Relaxed structures from a DFT study of an O vacancy near the interface of amorphous HfO2 on amorphous InGaZn4O7

They can include metastable forms and reference structures, such as a clean host or a free molecule. Learned potentials proposed many of the starting structures, and made any amorphous part.

A reaction's end (Ga11H2Hf40In11O156Zn44), relaxed in r2SCAN:
264
Lattice="11 0 0 0 11 0 0 0 26.5684" pbc="T T T"
O 4.399 8.534 0.107
O 10.934 7.06 0.525
O 2.962 6.395 0.629
O 9.719 9.438 0.845
In 1.485 2.472 0.861
O 6.754 8.917 0.933
Zn 0.135 10.751 1.049
Zn 7.34 7.064 1.099
O 6.172 5.51 1.283
O 1.892 9.924 1.278
Zn 2.88 8.306 1.442
Zn 5.888 1.74 1.474
O 1.251 4.439 1.456
O 5.162 10.926 1.493
In 7.992 10.452 1.588
O 10.852 1.53 1.997
Zn 4.43 5.954 1.98
Zn 3.311 10.997 2.135
O 7.805 1.411 2.231
Zn 10.167 7.874 2.173
O 2.63 1.796 2.47
O 5.367 3.22 2.554
O 8.882 4.105 2.638
Zn 5.523 9.101 2.551
Ga 9.287 2.341 2.74
Zn 6.905 4.328 2.691
O 8.413 7.223 2.759
O 4.219 7.748 2.863
Zn 1.465 5.15 3.205
O 3.449 5.364 3.586
O 0.103 6.499 3.627
O 7.032 9.941 3.576
Zn 0.967 1.796 3.706
In 3.729 3.163 3.763
O 10.239 9.161 3.889
O 3.983 10.518 3.98
In 9.033 5.678 4.108
Zn 5.765 0.175 4.446
O 1.689 3.485 4.4
Zn 8.186 8.65 4.416
O 9.931 1.869 4.478
O 2.181 8.345 4.54
O 7.076 4.86 4.601
Ga 3.579 6.984 4.628
Zn 10.1 10.935 4.676
Ga 0.398 7.949 4.753
O 5.036 2.009 5.04
O 1.261 0.271 5.068
Ga 2.736 10.007 5.176
Zn 6.373 3.332 5.474
O 8.278 7.19 5.65
O 5.035 7.366 5.725
Zn 1.02 4.648 5.861
O 10.032 4.939 5.863
Zn 9.54 3.032 6.092
O 2.363 6.061 6.125
Zn 6.518 6.117 6.079
O 8.849 10.436 6.079
O 5.955 10.783 6.446
Ga 1.197 1.326 6.615
O 0.102 7.968 6.577
O 7.748 2.4 6.749
Zn 4.683 1.327 6.818
O 0.433 2.957 6.911
O 5.343 4.447 6.861
Zn 5.274 8.922 6.862
O 3.238 9.479 6.919
Ga 7.63 0.492 6.958
In 9.464 6.558 7.312
Zn 10.122 9.587 7.27
O 2.854 1.126 7.402
Zn 3.682 5.253 7.359
Zn 1.947 7.645 7.506
O 0.189 0.222 7.724
O 7.606 5.563 7.924
In 6.598 3.643 8.413
Ga 2.636 10.507 8.511
O 5.203 2.018 8.587
Zn 0.66 3.957 8.642
O 3.413 6.804 8.635
O 10.863 5.736 8.711
O 6.122 8.356 8.66
O 9.316 8.454 8.693
O 7.62 0.259 8.785
O 2.612 4.117 8.868
O 1.605 9.022 8.998
Zn 3.307 2.35 9.265
Ga 0.234 1.054 9.391
Zn 4.278 8.326 9.498
In 6.722 6.481 9.595
Zn 5.723 0.496 9.653
O 4.144 10.279 9.73
O 10.668 2.724 9.78
O 2.013 0.834 9.853
In 7.684 9.378 9.874
O 5.372 4.929 10.101
In 10.861 9.062 10.108
O 10.06 0.036 10.318
In 3.325 5.513 10.339
Zn 8.231 1.372 10.424
O 7.374 3.132 10.415
Ga 10.401 5.987 10.451
O 8.541 6.085 10.729
O 3.99 2.169 11.176
O 0.405 7.354 11.23
O 6.88 10.971 11.209
O 3.804 7.459 11.299
O 6.611 7.846 11.312
Zn 5.596 3.35 11.383
O 9.135 8.993 11.498
Zn 8.505 4.3 11.577
In 3.334 0.088 11.657
Zn 10.781 2.724 11.728
O 10.601 4.673 11.735
Zn 2.171 8.2 11.95
O 1.554 10.025 12.127
O 2.572 4.902 12.23
Zn 9.476 10.803 12.205
O 9.108 1.709 12.303
Zn 8.242 7.418 12.262
Zn 2.715 2.879 12.485
Ga 5.182 7.952 12.474
O 4.658 9.668 12.882
Zn 0.835 5.56 13.035
O 0.98 2.043 13.053
Zn 6.39 10.707 13.088
Zn 10.774 8.308 13.158
O 5.197 3.862 13.253
O 8.169 4.148 13.465
O 1.513 7.412 13.631
O 3.676 0.914 13.658
O 9.43 6.981 13.657
O 5.569 6.767 13.845
Zn 1.057 0.039 13.864
O 6.603 1.544 13.921
Ga 8.281 2.343 13.851
Zn 3.729 5.135 13.883
O 10.175 10.089 13.858
Zn 6.56 5.02 14.017
O 7.117 9.239 14.28
O 2.883 3.271 14.487
O 0.025 4.722 14.647
Hf 4.797 2.265 14.705
Zn 3.971 10.255 14.825
Hf 0.953 2.925 15.015
O 2.004 9.839 15.17
O 9.461 2.173 15.276
Hf 9.602 6.045 15.412
Hf 8.814 9.796 15.355
O 3.009 5.921 15.514
Hf 2.178 7.782 15.541
Hf 6.397 7.7 15.62
O 0.88 1.076 15.716
O 7.393 5.734 15.688
O 4.272 8.445 15.705
H 9.21 3.995 15.763
O 5.012 3.875 16.04
O 0.267 7.214 16.018
O 4.95 0.734 16.106
O 8.568 7.941 16.087
O 7.859 0.252 16.333
H 9.215 4.319 16.446
O 10.417 9.668 16.558
O 1.703 3.532 16.842
O 5.351 6.565 17.047
Hf 3.33 4.728 17.133
O 6.247 9.084 17.148
Hf 1.22 10.566 17.088
Hf 8.954 1.848 17.225
Hf 6.469 4.853 17.438
O 9.681 5.991 17.546
O 2.336 8.747 17.476
Hf 6.083 0.052 17.578
O 7.542 3.184 17.65
Hf 10.354 7.937 17.749
Hf 4.322 8.107 17.952
O 10.185 3.357 18.148
O 10.463 0.839 18.175
O 2.183 0.928 18.155
O 3.003 6.301 18.369
Hf 0.988 2.429 18.55
O 4.854 4.264 18.515
O 4.627 10.042 18.701
O 7.779 0.636 18.785
O 8.733 8.666 18.826
O 0.223 9.548 18.843
O 7.448 5.836 18.942
O 5.333 1.543 19.255
O 2.35 3.858 19.251
Hf 9.323 4.954 19.276
O 0.479 7.076 19.369
Hf 9.462 10.536 19.633
O 5.501 7.617 19.717
Hf 4.226 3.229 20.106
Hf 1.847 5.705 20.127
Hf 7.585 7.662 20.177
O 8.552 3.496 20.414
Hf 7.193 1.895 20.497
O 0.69 2 20.532
Hf 1.129 8.8 20.482
O 2.434 10.35 20.538
Hf 4.375 10.952 20.45
O 10.899 4.694 20.625
O 2.722 7.547 20.8
O 9.045 1.066 20.886
O 8.98 6.412 20.883
O 5.915 3.425 21.122
O 3.417 1.634 21.17
O 3.591 4.99 21.205
O 8.417 9.47 21.192
O 10.935 10.372 21.163
O 6.206 0.386 21.382
Hf 10.087 2.686 21.568
Hf 4.685 7.344 21.605
O 4.687 9.437 21.822
Hf 1.638 0.715 21.89
O 6.709 7.971 22.093
O 10.977 7.963 22.076
O 1.371 5.848 22.306
Hf 10.179 5.915 22.479
O 5.785 5.855 22.56
O 7.718 2.414 22.66
Hf 6.528 9.965 22.761
O 10.858 1.176 22.936
O 1.734 3.155 22.923
Hf 9.862 9.81 22.858
Hf 6.52 4.048 23.016
O 1.723 9.661 23.009
O 10.281 3.933 23.143
Hf 2.931 4.609 23.135
O 8.268 5.435 23.419
O 3.623 7.224 23.36
Hf 1.594 7.648 23.441
O 8.252 10.821 23.529
O 4.613 3.439 23.632
O 8.842 8.185 23.724
O 2.361 0.934 23.826
Hf 7.098 7.028 24.053
O 5.713 0.51 24.193
O 10.956 6.682 24.447
Hf 0.548 2.403 24.515
O 6.035 8.809 24.492
Hf 7.737 1.439 24.66
O 10.775 9.635 24.718
O 2.445 5.625 24.822
Hf 4.069 1.828 24.867
Zn 9.155 4.085 24.881
O 7.215 3.526 24.976
O 9.539 2.037 25.061
Hf 1.859 10.35 25.061
O 5.611 6.001 25.182
O 2.142 8.317 25.278
Hf 3.932 7.071 25.461
O 2.421 2.876 25.593
Hf 9.849 8.048 25.632
O 10.99 4.064 25.694
O 3.681 10.974 25.765
O 8.165 6.985 25.875
O 0.813 0.848 26.033
Hf 5.559 10.112 26.092
O 7.313 0.27 26.272
Zn 5.939 4.33 26.288
O 5.172 2.511 26.353
Hf 1.095 5.602 26.395

A reaction's end (Ga11H2Hf40In11O156Zn44), relaxed in r2SCAN:
264
Lattice="11 0 0 0 11 0 0 0 26.5684" pbc="T T T"
O 4.402 8.588 0.137
O 10.947 7.091 0.529
O 2.969 6.456 0.652
In 1.485 2.485 0.85
O 6.78 8.931 0.903
O 9.729 9.466 0.851
Zn 0.173 10.751 1.03
Zn 7.348 7.07 1.064
O 6.177 5.514 1.296
Zn 5.9 1.753 1.423
O 1.298 4.456 1.466
Zn 2.873 8.333 1.451
O 1.865 9.922 1.506
O 5.165 10.94 1.502
In 7.995 10.477 1.558
O 10.867 1.542 2.016
Zn 4.436 5.991 1.972
Zn 3.333 0.016 2.164
Zn 10.165 7.899 2.157
O 7.813 1.41 2.267
O 2.637 1.818 2.474
Zn 5.537 9.109 2.481
O 5.409 3.189 2.594
O 8.893 4.094 2.668
Zn 6.919 4.333 2.684
Ga 9.302 2.33 2.754
O 8.423 7.217 2.759
O 4.245 7.766 2.9
Zn 1.488 5.15 3.212
O 3.471 5.374 3.603
O 7.041 9.929 3.573
Zn 0.987 1.786 3.706
In 3.741 3.164 3.746
O 0.114 6.481 3.651
O 10.236 9.146 3.913
O 3.983 10.548 4.025
In 9.036 5.678 4.109
Zn 5.78 0.154 4.439
O 1.712 3.477 4.42
Zn 8.186 8.631 4.402
O 9.936 1.847 4.502
O 7.079 4.846 4.621
Ga 3.603 6.998 4.63
O 2.188 8.334 4.595
Zn 10.099 10.913 4.714
Ga 0.399 7.937 4.76
O 1.257 0.262 5.09
O 5.035 1.997 5.053
Ga 2.738 10.007 5.195
Zn 6.367 3.315 5.468
O 8.261 7.18 5.661
O 5.027 7.339 5.781
Zn 1 4.645 5.865
O 10.008 4.925 5.859
Zn 9.528 3.023 6.095
Zn 6.516 6.094 6.094
O 8.877 10.409 6.133
O 2.345 6.039 6.155
O 5.979 10.769 6.456
Ga 1.173 1.323 6.629
O 0.075 7.934 6.575
Zn 4.666 1.284 6.804
O 7.74 2.387 6.762
O 0.43 2.961 6.901
O 5.322 4.416 6.871
Zn 5.286 8.916 6.885
O 3.278 9.496 6.929
Ga 7.654 0.473 6.989
In 9.44 6.555 7.324
O 2.836 1.122 7.401
Zn 3.675 5.25 7.374
Zn 10.165 9.565 7.368
Zn 1.889 7.601 7.539
O 0.121 0.27 7.727
O 7.566 5.548 7.94
In 6.547 3.63 8.438
Ga 2.615 10.486 8.502
O 5.196 1.974 8.568
Zn 0.656 3.887 8.663
O 10.804 5.63 8.652
O 3.381 6.796 8.652
O 6.13 8.324 8.685
O 9.35 8.401 8.739
O 7.634 0.232 8.805
O 2.607 4.096 8.873
O 1.482 9.063 8.892
Zn 3.298 2.322 9.269
Ga 0.205 1.006 9.432
Zn 4.285 8.289 9.522
Zn 5.716 0.441 9.618
In 6.74 6.456 9.646
O 4.119 10.235 9.703
O 2.003 0.801 9.843
O 10.656 2.68 9.797
In 7.742 9.344 9.894
O 5.351 4.911 10.075
In 10.94 9.023 10.311
O 7.34 3.1 10.402
In 3.28 5.505 10.358
Ga 10.417 5.911 10.412
O 10.063 10.994 10.389
Zn 8.151 1.313 10.569
O 8.564 6.052 10.714
O 0.593 7.168 11.038
O 3.991 2.121 11.147
O 6.811 10.876 11.163
O 3.813 7.419 11.305
O 6.667 7.788 11.332
Zn 5.584 3.304 11.416
O 9.127 8.963 11.502
In 3.321 0.02 11.638
Zn 8.488 4.272 11.586
O 10.559 4.599 11.712
Zn 10.647 2.641 11.775
Zn 2.128 8.073 12.042
O 1.527 9.92 12.018
O 2.494 4.826 12.174
Zn 8.36 7.388 12.317
Zn 9.494 10.747 12.3
O 8.998 1.643 12.402
Zn 2.66 2.798 12.444
Ga 5.211 7.913 12.464
O 4.637 9.612 12.849
O 0.948 1.954 12.981
Zn 0.695 5.524 13.051
Zn 6.365 10.663 13.074
O 5.143 3.874 13.231
O 8.136 4.151 13.438
O 3.581 0.832 13.6
O 6.472 1.505 13.695
O 9.482 6.827 13.712
O 1.539 7.266 13.671
O 5.616 6.778 13.836
Zn 1.099 10.967 13.811
Zn 3.604 5.019 13.855
Zn 6.515 5.006 13.984
Zn 10.821 8.199 14.035
O 10.142 10.037 13.95
Ga 8.158 2.388 14.058
O 7.12 9.257 14.278
O 2.846 3.19 14.423
Hf 4.752 2.201 14.663
O 10.98 4.646 14.688
Zn 3.95 10.183 14.804
Hf 0.869 2.81 14.983
O 9.755 2.153 15.149
O 1.992 9.658 15.069
Hf 8.727 9.854 15.444
O 3.032 5.807 15.509
Hf 9.487 5.798 15.513
O 1.063 0.94 15.613
H 7.393 2.773 15.616
Hf 2.246 7.669 15.616
Hf 6.408 7.655 15.633
O 7.332 5.716 15.654
O 4.287 8.367 15.729
O 0.234 7.239 15.93
O 4.885 0.65 16.007
O 4.96 3.767 16.063
O 8.546 7.933 16.092
O 7.844 0.385 16.356
H 8.809 4.104 16.399
O 10.411 9.662 16.528
O 1.645 3.428 16.813
Hf 8.888 2.204 17.011
Hf 1.232 10.516 17.037
Hf 3.293 4.62 17.143
O 5.417 6.512 17.085
O 6.27 9.083 17.129
Hf 6.503 4.72 17.397
O 2.335 8.724 17.462
Hf 6.034 0.024 17.554
O 9.754 6.001 17.551
Hf 10.343 7.948 17.709
O 10.29 0.944 18.035
Hf 4.346 8.044 17.974
O 2.068 0.882 18.185
O 7.386 3.002 18.208
O 10.143 3.423 18.257
O 2.977 6.29 18.29
O 4.845 4.278 18.507
Hf 0.9 2.41 18.558
O 4.592 10.001 18.688
O 8.757 8.664 18.819
O 0.21 9.604 18.795
O 7.565 0.332 18.888
O 7.456 5.837 18.865
O 5.195 1.554 19.172
O 2.31 3.877 19.21
Hf 9.294 4.997 19.304
O 0.483 7.12 19.348
Hf 9.413 10.612 19.52
O 5.504 7.594 19.71
Hf 4.188 3.249 20.095
Hf 1.835 5.743 20.108
Hf 7.181 1.976 20.218
Hf 7.58 7.704 20.151
Hf 1.105 8.849 20.439
Hf 4.355 10.996 20.408
O 2.41 10.383 20.522
O 0.62 2.057 20.552
O 8.481 3.652 20.566
O 9.001 1.176 20.72
O 10.877 4.777 20.678
O 2.73 7.591 20.738
O 8.957 6.482 20.882
O 3.364 1.668 21.145
O 5.887 3.378 21.109
O 10.885 10.411 21.123
O 3.591 5.038 21.169
O 8.364 9.537 21.193
O 6.18 0.506 21.328
Hf 9.979 2.722 21.618
Hf 4.683 7.383 21.595
Hf 1.596 0.755 21.84
O 4.693 9.477 21.78
O 6.695 8.008 22.076
O 10.972 7.992 22.058
O 1.397 5.91 22.304
Hf 10.188 5.944 22.452
O 5.783 5.872 22.575
O 7.872 2.462 22.722
Hf 6.541 10.057 22.658
Hf 9.839 9.818 22.815
O 10.838 1.215 22.943
Hf 6.584 4.045 22.941
O 1.782 3.256 22.961
O 1.708 9.703 22.966
Hf 2.994 4.694 23.129
O 10.322 3.97 23.194
O 3.611 7.25 23.344
O 8.274 5.462 23.393
Hf 1.582 7.694 23.426
O 8.257 10.837 23.54
O 4.653 3.485 23.625
O 8.856 8.182 23.704
O 2.358 0.996 23.777
Hf 7.087 7.063 24.015
O 5.721 0.576 24.182
Hf 0.563 2.478 24.49
O 10.985 6.71 24.457
O 6.031 8.864 24.459
Hf 7.777 1.484 24.647
O 10.778 9.649 24.688
Hf 4.077 1.876 24.834
Zn 9.152 4.126 24.887
O 2.479 5.662 24.852
O 7.206 3.568 24.965
Hf 1.848 10.41 24.97
O 9.561 2.077 25.112
O 5.61 6.088 25.213
O 2.166 8.394 25.257
Hf 3.93 7.142 25.458
O 2.416 2.894 25.599
Hf 9.859 8.062 25.604
O 3.671 0 25.731
O 10.994 4.1 25.734
O 8.18 6.996 25.856
O 0.833 0.853 26.041
Hf 5.558 10.152 26.037
Zn 5.923 4.378 26.238
O 7.279 0.337 26.291
O 5.136 2.567 26.361
Hf 1.11 5.628 26.397

A reaction's end (Ga11H2Hf40In11O156Zn44), relaxed in r2SCAN:
264
Lattice="11 0 0 0 11 0 0 0 26.5684" pbc="T T T"
O 4.391 8.576 0.133
O 10.951 7.093 0.556
O 2.952 6.441 0.651
In 1.496 2.484 0.847
O 6.765 8.933 0.927
O 9.717 9.469 0.88
Zn 7.343 7.073 1.118
Zn 0.158 10.76 1.051
O 6.172 5.514 1.324
Zn 5.888 1.756 1.451
O 1.293 4.447 1.472
Zn 2.864 8.333 1.455
O 1.861 9.929 1.479
O 5.163 10.939 1.537
In 7.984 10.475 1.594
O 10.865 1.548 2.022
Zn 4.42 5.979 1.979
Zn 3.319 0.017 2.173
Zn 10.161 7.895 2.19
O 7.802 1.41 2.301
O 2.626 1.823 2.485
Zn 5.537 9.096 2.52
O 5.387 3.206 2.595
O 8.888 4.09 2.686
Zn 6.911 4.328 2.717
Ga 9.3 2.327 2.775
O 8.419 7.221 2.791
O 4.227 7.764 2.883
Zn 1.457 5.129 3.231
O 3.442 5.377 3.609
O 7.036 9.923 3.593
Zn 0.98 1.798 3.726
O 0.104 6.466 3.667
In 3.732 3.174 3.765
O 10.255 9.13 3.921
O 3.958 10.553 4.035
In 9.03 5.674 4.131
Zn 5.761 0.178 4.414
O 9.953 1.838 4.516
O 1.708 3.481 4.454
Zn 8.204 8.668 4.483
O 7.077 4.84 4.644
Ga 3.595 6.998 4.62
O 2.178 8.32 4.575
Zn 10.139 10.901 4.724
Ga 0.397 7.911 4.788
O 1.245 0.259 5.122
O 5.026 2.023 5.057
Ga 2.715 9.991 5.199
Zn 6.377 3.317 5.522
O 8.266 7.163 5.686
O 5.029 7.329 5.728
Zn 1.029 4.639 5.932
O 10.032 4.911 5.869
Zn 9.545 3.017 6.12
Zn 6.513 6.098 6.116
O 8.883 10.336 6.096
O 2.356 6.054 6.233
O 5.969 10.78 6.408
O 0.087 7.912 6.6
Ga 1.163 1.305 6.68
O 7.76 2.357 6.738
Zn 4.665 1.273 6.794
Zn 5.29 8.908 6.832
Ga 7.664 0.441 6.922
O 5.342 4.442 6.915
O 3.238 9.433 6.921
O 0.444 2.954 6.963
In 9.458 6.529 7.327
O 2.842 1.075 7.411
Zn 3.7 5.284 7.441
Zn 10.175 9.533 7.389
Zn 1.985 7.633 7.587
O 0.07 0.267 7.759
O 7.622 5.485 7.984
O 6.261 8.297 8.421
In 6.543 3.625 8.503
Ga 2.646 10.423 8.511
O 5.216 1.963 8.552
O 7.689 0.189 8.726
O 10.722 5.57 8.713
Zn 0.635 3.856 8.762
O 3.511 6.841 8.765
O 9.397 8.378 8.795
O 2.598 4.117 8.899
O 1.443 9.057 8.925
Zn 3.314 2.338 9.229
Ga 0.212 0.935 9.485
Zn 5.776 0.427 9.571
In 6.709 6.466 9.596
O 4.172 10.22 9.649
Zn 4.553 8.285 9.684
O 2.017 0.778 9.833
In 7.712 9.294 9.844
O 10.618 2.595 9.863
O 5.427 4.842 10.098
Zn 8.319 1.271 10.428
In 3.388 5.477 10.416
Ga 10.273 5.933 10.43
In 10.902 8.988 10.379
O 7.401 3.014 10.456
O 10.028 10.981 10.491
O 8.433 6.132 10.841
O 6.243 8.034 10.946
O 3.965 2.146 11.104
O 0.488 7.117 11.135
O 6.949 10.946 11.076
In 3.302 0.054 11.559
Zn 5.638 3.085 11.565
Zn 8.411 4.287 11.568
O 3.776 7.309 11.554
O 9.009 8.871 11.565
O 10.424 4.559 11.678
Zn 10.584 2.616 11.85
Zn 2.097 8.084 12.043
O 1.507 9.913 11.954
O 2.409 4.743 12.114
Zn 2.609 2.741 12.425
Zn 9.369 10.605 12.393
Zn 8.312 7.349 12.537
Ga 5.189 8.021 12.588
O 4.715 9.82 12.614
O 9.003 1.524 12.657
Zn 0.678 5.585 12.88
Zn 6.413 10.785 12.924
O 0.908 1.919 13.019
O 5.061 4.076 13.242
O 6.228 1.738 13.264
O 6.544 7.02 13.426
O 3.523 0.951 13.521
O 8.155 4.175 13.49
O 1.542 7.257 13.68
Zn 1.078 10.933 13.744
Zn 3.381 5.019 13.828
Ga 7.919 2.37 13.923
Zn 6.462 5.116 13.928
O 9.526 6.633 13.9
O 10.224 9.917 14.007
Zn 10.796 8.017 14.284
O 7.158 9.558 14.269
O 2.846 3.196 14.436
O 0.28 4.662 14.539
Hf 4.699 2.304 14.631
O 4.53 8.146 14.622
Zn 4.104 10.305 14.582
O 2.223 9.806 14.948
Hf 0.903 2.762 15.028
Hf 9.4 5.059 15.242
H 7.282 2.566 15.381
O 9.777 2.852 15.418
Hf 2.607 7.754 15.379
Hf 6.513 7.729 15.512
Hf 8.766 10.011 15.461
O 0.762 0.853 15.619
O 7.271 5.732 15.608
O 3.062 5.795 15.559
O 4.941 0.708 15.908
O 4.969 3.767 16.111
O 0.662 7.931 16.11
O 8.444 8.179 16.159
O 7.848 0.511 16.406
H 8.296 4.086 16.676
O 1.753 3.305 16.828
O 10.217 9.888 16.833
O 5.935 9.134 16.934
Hf 1.279 10.26 16.859
O 9.827 5.919 17.019
O 5.417 6.62 16.994
Hf 8.848 2.23 17.148
Hf 3.317 4.612 17.19
O 2.949 8.77 17.154
Hf 6.565 4.778 17.41
Hf 10.234 7.849 17.544
Hf 5.945 0.074 17.581
O 1.944 0.671 18.068
O 7.261 2.868 18.219
O 10.26 3.517 18.161
Hf 4.491 7.972 18.166
O 10.144 1.055 18.253
O 2.995 6.257 18.404
Hf 0.913 2.281 18.521
O 4.89 4.347 18.55
O 7.669 5.856 18.743
O 0.568 9.191 18.658
O 7.489 0.232 18.935
O 8.851 8.605 18.938
O 4.754 9.954 18.877
O 5.145 1.535 19.18
O 2.321 3.811 19.208
Hf 9.55 5.103 19.195
O 0.167 6.621 19.173
Hf 9.352 10.592 19.5
O 5.621 7.463 19.827
Hf 4.212 3.267 20.108
Hf 1.809 5.665 20.1
Hf 7.195 1.986 20.235
Hf 7.67 7.688 20.293
O 8.594 3.627 20.383
Hf 4.4 0.011 20.515
O 0.611 2.014 20.523
Hf 1.157 8.891 20.484
O 2.433 10.406 20.599
O 2.703 7.551 20.713
O 8.953 1.117 20.777
O 10.894 4.654 20.791
O 8.941 6.382 20.972
O 10.846 10.376 21.016
O 5.926 3.401 21.113
O 3.375 1.706 21.17
O 3.552 4.97 21.226
O 8.333 9.518 21.261
O 6.188 0.531 21.404
Hf 9.956 2.732 21.58
Hf 4.699 7.356 21.678
O 4.729 9.447 21.83
Hf 1.603 0.817 21.867
O 10.961 7.943 22.036
O 6.709 7.976 22.169
O 1.393 5.874 22.336
Hf 10.193 5.876 22.495
O 5.769 5.86 22.627
O 7.896 2.525 22.701
Hf 6.597 10.031 22.693
Hf 9.904 9.848 22.836
O 1.706 3.13 22.905
O 10.828 1.129 22.961
Hf 6.551 4.041 22.987
O 1.574 9.687 22.961
O 10.293 3.909 23.233
Hf 2.903 4.584 23.152
O 3.594 7.297 23.375
Hf 1.551 7.661 23.443
O 8.272 5.453 23.476
O 8.292 10.861 23.548
O 4.615 3.453 23.627
O 2.421 0.929 23.778
O 8.858 8.23 23.764
Hf 7.11 7.067 24.096
O 5.729 0.588 24.222
Hf 0.493 2.448 24.514
O 10.968 6.705 24.482
O 6.068 8.886 24.499
Hf 7.758 1.468 24.663
O 10.768 9.676 24.747
O 2.45 5.651 24.84
Hf 4.077 1.846 24.863
Zn 9.116 4.12 24.922
O 7.165 3.535 24.992
Hf 1.837 10.399 24.989
O 9.535 2.063 25.156
O 5.605 6.087 25.25
O 2.144 8.389 25.264
O 2.378 2.903 25.547
Hf 3.911 7.124 25.471
Hf 9.857 8.085 25.644
O 10.966 4.095 25.749
O 3.664 10.994 25.778
O 8.185 7.005 25.914
O 0.83 0.859 26.048
Hf 5.555 10.145 26.076
O 7.281 0.343 26.317
Zn 5.902 4.37 26.283
O 5.087 2.576 26.404
Hf 1.091 5.622 26.409
